Relaxed crystal structures

LiMnP2O7 (C2), relaxed in r2SCAN+U:
{"group": "C2", "cell": {"a": 6.714, "b": 8.027, "c": 4.542, "beta": 107.36}, "sites": [["Li", "2a", 0, 0, 0], ["Mn", "2a", 0, 0.3771, 0], ["P", "4c", 0.1995, 0.7129, 0.4083], ["O", "2b", 0, 0.7752, 0.5], ["O", "4c", 0.1251, 0.1982, 0.2841], ["O", "4c", 0.1624, 0.5396, 0.2689], ["O", "4c", 0.2315, 0.844, 0.1902]]}

MnSeO4 (I-4), relaxed in r2SCAN+U:
{"group": "I-4", "cell": {"a": 5.55, "c": 7.472}, "sites": [["Mn", "2a", 0, 0, 0], ["Se", "2c", 0, 0.5, 0.25], ["O", "8g", 0.1363, 0.2957, 0.1268]]}

MnRe2O8 (Cm), relaxed in r2SCAN+U:
{"group": "Cm", "cell": {"a": 11.005, "b": 6.584, "c": 6.98, "beta": 101.36}, "sites": [["Mn", "2a", 0, 0, 0], ["Re", "2a", 0.3582, 0, 0.0915], ["Re", "2a", 0.0962, 0, 0.5413], ["O", "2a", 0.4092, 0, 0.3369], ["O", "2a", 0.1967, 0, 0.0414], ["O", "4b", 0.4138, 0.2155, -0.0062], ["O", "2a", 0.0132, 0, 0.2988], ["O", "2a", 0.994, 0, 0.7052], ["O", "4b", 0.1889, 0.2089, 0.5817]]}

MnMo2O7 (R-3), relaxed in r2SCAN:
{"group": "R-3", "cell": {"a": 5.49, "c": 22.118}, "sites": [["Mn", "3a", 0, 0, 0], ["Mo", "6c", 0, 0, 0.4151], ["O", "3b", 0, 0, 0.5], ["O", "18f", 0.0094, 0.4029, 0.278]]}

MnMo2O7 (P63/m), relaxed in r2SCAN+U:
{"group": "P6_3/m", "cell": {"a": 5.534, "c": 14.768}, "sites": [["Mn", "2b", 0, 0, 0], ["Mo", "4f", "1/3", "2/3", 0.1228], ["O", "2c", "1/3", "2/3", 0.25], ["O", "12i", 0.2735, 0.3453, 0.0836]]}
